Relaxed structures: I4/mmm Ba2HfS4(001) on Fm-3m LiI(100)

4 cells of Ba2HfS4(001) on 5 of LiI(100), with [100] along [01-3]; the film is strained by −4.1% and −4.1% in the plane and +2.4% along its normal. The learned potential PET-MAD placed the film on the substrate, for up to three pairs of terminations. DFT then relaxed up to 6 Å on each side of the interface, with the rest of the substrate held and the rest of the film rigid, and the same atoms of each slab alone.

The interface (24 Ba, 12 Hf, 35 I, 35 Li and 48 S atoms), relaxed in r2SCAN+rVV10:
154
Lattice="4.2215 8.443 0 -8.443 4.2215 0 0 0 56" pbc="T T F"
I -2.106 2.107 6.678
I -6.327 6.328 6.678
I -2.106 6.328 6.678
I 2.116 6.328 6.678
I -2.106 10.55 6.678
Li -8.438 4.223 6.943
Li -4.216 4.223 6.943
Li 0.005 4.223 6.943
Li -4.216 8.444 6.943
Li 0.005 8.444 6.943
Li -2.097 2.118 9.606
Li -6.319 6.339 9.606
Li -2.097 6.339 9.606
Li 2.124 6.339 9.606
Li -2.097 10.561 9.606
I -8.44 4.219 9.738
I -4.218 4.219 9.738
I 0.003 4.219 9.738
I -4.218 8.441 9.738
I 0.003 8.441 9.738
Li 0 0 12.656
I -2.111 2.111 12.656
Li -4.221 4.221 12.656
Li 0 4.221 12.656
I -6.332 6.332 12.656
I -2.111 6.332 12.656
I 2.111 6.332 12.656
Li -4.221 8.443 12.656
Li 0 8.443 12.656
I -2.111 10.554 12.656
I 0 0 15.641
Li -2.111 2.111 15.641
I -4.221 4.221 15.641
I 0 4.221 15.641
Li -6.332 6.332 15.641
Li -2.111 6.332 15.641
Li 2.111 6.332 15.641
I -4.221 8.443 15.641
I 0 8.443 15.641
Li -2.111 10.554 15.641
Li 0 0 18.626
I -2.111 2.111 18.626
Li -4.221 4.221 18.626
Li 0 4.221 18.626
I -6.332 6.332 18.626
I -2.111 6.332 18.626
I 2.111 6.332 18.626
Li -4.221 8.443 18.626
Li 0 8.443 18.626
I -2.111 10.554 18.626
I -4.213 4.233 21.49
Li -6.509 6.261 21.54
Li 2.059 6.379 21.472
Li -1.979 2.094 21.574
I 0.018 4.263 21.597
Li -2.035 6.41 21.597
I 0.042 8.449 21.573
Li -2.073 10.48 21.582
I -4.228 12.595 21.608
I -4.308 8.456 21.679
Li -4.181 4.222 24.134
Li -4.961 8.067 24.447
I -1.807 2.675 24.745
I -2.601 6.573 24.702
I -1.516 10.3 24.722
I -6.511 5.796 24.787
I 2.098 6.41 24.77
Li -0.58 5.078 25.616
Li 0.9 9.089 25.615
Li -3.563 11.795 25.602
Ba -4.242 4.22 27.875
S -0.973 5.239 27.947
Ba -2.162 8.405 27.943
S -3.257 11.592 27.943
Ba 0.004 2.09 27.994
S -5.254 7.423 27.979
S 1.014 9.362 27.952
Ba 2.117 6.271 28.228
S -2.665 3.394 30.429
S -0.816 0.477 30.509
S 0.806 3.668 30.521
S -5.788 4.959 30.455
S -2.893 6.802 30.489
Hf -5.262 7.336 30.519
S -1.333 9.998 30.474
Hf -1.061 5.22 30.596
S 0.456 7.11 30.612
Hf 1.032 9.463 30.574
S -4.673 9.691 30.619
Hf -3.169 11.584 30.599
Ba -0.002 2.071 32.957
Ba -4.224 4.181 32.957
Ba 2.108 6.292 32.957
Ba -2.113 8.403 32.957
S -1.058 5.234 33.234
S -5.28 7.345 33.234
S 1.052 9.456 33.234
S -3.169 11.567 33.234
S -0.004 2.067 36.076
S -4.225 4.178 36.076
S 2.107 6.289 36.076
S -2.114 8.4 36.076
Ba -1.058 5.236 36.352
Ba -5.28 7.347 36.352
Ba 1.053 9.457 36.352
Ba -3.169 11.568 36.352
Hf -0.004 2.069 38.687
S -2.114 3.125 38.684
Hf -4.225 4.18 38.687
S 1.053 4.18 38.683
S -6.335 5.236 38.684
S -3.169 6.291 38.683
Hf 2.107 6.291 38.687
S -0.003 7.347 38.684
Hf -2.115 8.401 38.687
S 3.163 8.401 38.683
S -4.224 9.458 38.684
S -1.058 10.512 38.683
Ba -1.058 5.237 41.017
Ba -5.279 7.348 41.017
Ba 1.053 9.458 41.017
Ba -3.168 11.569 41.017
S -0.003 2.068 41.295
S -4.224 4.179 41.295
S 2.108 6.29 41.295
S -2.114 8.4 41.295
S -1.059 5.234 44.137
S -5.28 7.344 44.137
S 1.052 9.455 44.137
S -3.17 11.566 44.137
Ba -0.003 2.07 44.413
Ba -4.224 4.181 44.413
Ba 2.108 6.291 44.413
Ba -2.113 8.402 44.413
S -2.111 3.119 46.729
S 1.05 4.177 46.73
S -6.333 5.23 46.729
S -3.171 6.287 46.73
S -0.001 7.341 46.729
S 3.161 8.398 46.73
S -4.222 9.451 46.729
S -1.061 10.509 46.73
Hf -1.062 5.232 46.781
Hf -5.284 7.343 46.781
Hf 1.049 9.454 46.781
Hf -3.173 11.565 46.781
Ba -0.003 2.068 48.974
Ba -4.225 4.179 48.974
Ba 2.108 6.289 48.974
Ba -2.114 8.4 48.974
S -1.056 5.232 49.352
S -5.278 7.343 49.352
S 1.055 9.454 49.352
S -3.167 11.565 49.352

The strained slab of I4/mmm Ba2HfS4(001) alone (24 Ba, 12 Hf and 48 S atoms), relaxed in r2SCAN+rVV10:
84
Lattice="4.2215 8.443 0 -8.443 4.2215 0 0 0 34.56" pbc="T T F"
S -1.062 5.236 6.569
S -5.282 7.344 6.569
S 1.05 9.455 6.569
S -3.172 11.568 6.569
Ba -0.011 2.071 6.716
Ba -4.23 4.179 6.717
Ba 2.104 6.291 6.717
Ba -2.117 8.4 6.717
S -0.809 0.462 9.161
S -2.62 3.376 9.158
S 0.798 3.676 9.158
S -5.834 4.983 9.161
Hf -1.061 5.235 9.178
S -2.92 6.794 9.161
S 0.498 7.094 9.161
Hf -5.282 7.346 9.175
Hf 1.05 9.457 9.178
S -4.731 9.709 9.159
S -1.312 10.009 9.158
Hf -3.171 11.568 9.177
Ba -0.004 2.071 11.595
Ba -4.226 4.182 11.595
Ba 2.107 6.293 11.595
Ba -2.115 8.403 11.595
S -1.06 5.235 11.872
S -5.282 7.346 11.872
S 1.051 9.456 11.872
S -3.171 11.567 11.872
S -0.005 2.068 14.714
S -4.227 4.178 14.714
S 2.106 6.289 14.714
S -2.116 8.4 14.714
Ba -1.06 5.236 14.99
Ba -5.281 7.347 14.99
Ba 1.051 9.458 14.99
Ba -3.171 11.569 14.99
Hf -0.006 2.07 17.325
S -2.115 3.126 17.322
Hf -4.227 4.18 17.325
S 1.051 4.18 17.321
S -6.337 5.237 17.322
S -3.171 6.291 17.321
Hf 2.105 6.291 17.325
S -0.004 7.347 17.322
Hf -2.116 8.402 17.325
S 3.162 8.402 17.321
S -4.226 9.458 17.322
S -1.06 10.512 17.321
Ba -1.059 5.237 19.655
Ba -5.281 7.348 19.655
Ba 1.051 9.459 19.655
Ba -3.17 11.569 19.655
S -0.005 2.069 19.933
S -4.226 4.179 19.933
S 2.106 6.29 19.933
S -2.115 8.401 19.933
S -1.061 5.234 22.774
S -5.282 7.345 22.774
S 1.05 9.455 22.774
S -3.171 11.566 22.774
Ba -0.004 2.07 23.051
Ba -4.226 4.181 23.051
Ba 2.106 6.292 23.051
Ba -2.115 8.402 23.051
S -2.113 3.119 25.367
S 1.048 4.177 25.368
S -6.335 5.23 25.367
Hf -1.064 5.233 25.419
S -3.173 6.288 25.368
Hf -5.285 7.343 25.419
S -0.003 7.341 25.367
S 3.159 8.399 25.368
S -4.224 9.452 25.367
Hf 1.047 9.454 25.419
S -1.062 10.509 25.368
Hf -3.175 11.565 25.419
Ba -0.005 2.068 27.612
Ba -4.226 4.179 27.612
Ba 2.106 6.29 27.612
Ba -2.115 8.401 27.612
S -1.058 5.233 27.99
S -5.279 7.343 27.99
S 1.053 9.454 27.99
S -3.169 11.565 27.99
